Relaxed point defects in SbKLi2 (P63/mmc)

Each is one defect in a periodic cell, named by the atoms that it adds and removes. Nearby atoms may have rearranged, and its site needn't be the most stable one. Unless it was free, the lattice is the bulk crystal's, which may come from another functional.

One interstitial H atom (HK12Li24Sb12, charge +1), relaxed in r2SCAN:
49
Lattice="-4.7404 8.2106 0 11.8509 4.1053 0 -4.7404 0 -11.7219" pbc="T T T"
Sb 7.116 4.107 -11.656
Sb 0.003 8.215 -11.714
Sb -4.736 8.214 -11.621
Li -4.713 5.478 -11.352
Li 0.017 5.47 -11.409
Li 4.678 5.512 -11.402
Li 2.382 9.495 -11.373
Li -2.369 9.581 -11.364
Li -2.29 1.418 -11.337
H 7.107 4.091 -9.899
K -4.702 2.842 -8.776
K 0.005 2.798 -8.751
K 2.352 6.826 -8.782
K -0.105 10.874 -8.771
K -7.031 6.775 -8.724
K -2.299 6.811 -8.745
Li 4.739 5.476 -6.3
Li 2.381 9.56 -6.294
Li -2.315 1.346 -6.249
Li 0.007 5.469 -6.223
Sb 7.125 4.105 -6.135
Li -4.738 5.508 -6.142
Li -2.409 9.553 -6.145
Sb -2.372 4.102 -5.95
Sb 2.373 4.1 -5.861
Sb -0.006 8.21 -5.88
Sb 4.744 8.207 -5.837
Li 4.768 2.751 -5.58
Li 7.108 6.82 -5.612
Li 2.364 6.843 -5.517
Li -0.014 2.759 -5.407
Li -2.362 6.826 -5.408
Sb -4.75 8.206 -5.44
Li 4.696 10.951 -5.439
K 2.539 1.475 -2.966
K 0.038 5.493 -2.95
K 4.694 5.491 -2.996
K 9.315 5.56 -3.024
K 7.08 9.413 -2.976
K 2.37 9.545 -2.977
Li 4.759 2.744 -0.357
Li 0.013 2.809 -0.397
Li -2.3 6.824 -0.366
Li 7.087 6.839 -0.384
Li 4.688 10.91 -0.4
Li 2.368 6.854 -0.328
Sb -2.362 4.108 -0.068
Sb 7.122 4.109 -0.109
Sb 2.381 4.109 -0.015

One interstitial H atom (HK12Li24Sb12, atomic moments summing to 0.3 μB), relaxed in r2SCAN:
49
Lattice="-4.7404 8.2106 0 11.8509 4.1053 0 -4.7404 0 -11.7219" pbc="T T T"
Sb -2.38 4.1 -11.707
Sb 2.365 4.099 -11.705
Sb -0.006 8.204 -11.719
Li -2.315 1.383 -11.367
Sb 7.096 4.091 -11.425
Li -4.745 5.476 -11.37
Li -0.001 5.465 -11.36
Li 4.695 5.486 -11.38
Li 2.368 9.516 -11.368
Li -2.368 9.572 -11.365
H 7.18 4.117 -9.506
K -4.743 2.723 -8.799
K 0.008 2.739 -8.786
K -7.105 6.836 -8.776
K -2.349 6.831 -8.795
K 2.369 6.826 -8.775
K 0.031 10.945 -8.807
Li -2.361 1.366 -6.29
Li -4.724 5.477 -6.27
Li -2.354 9.584 -6.279
Li 0.011 5.468 -6.219
Li 4.758 5.469 -6.226
Li 2.393 9.591 -6.239
Sb -4.724 8.218 -6.027
Sb -2.365 4.109 -5.865
Sb 0.01 8.212 -5.889
Sb 4.751 8.216 -5.877
Sb 2.378 4.11 -5.843
Sb 7.123 4.111 -5.78
Li -0.002 2.725 -5.491
Li 4.756 2.745 -5.515
Li 7.108 6.843 -5.54
Li -2.378 6.858 -5.51
Li 2.376 6.856 -5.501
Li 4.76 10.969 -5.467
K 2.455 1.413 -3.001
K 9.376 5.509 -3.01
K 7.088 9.505 -3.001
K -0.014 5.49 -2.942
K 4.73 5.47 -2.947
K 2.397 9.611 -2.943
Li -0.008 2.735 -0.383
Li 4.741 2.746 -0.373
Li -2.386 6.839 -0.398
Li 2.364 6.841 -0.382
Li 7.087 6.831 -0.357
Li 4.741 10.948 -0.441
Sb -0.004 8.206 -0.091
Sb -2.377 4.1 -0.025
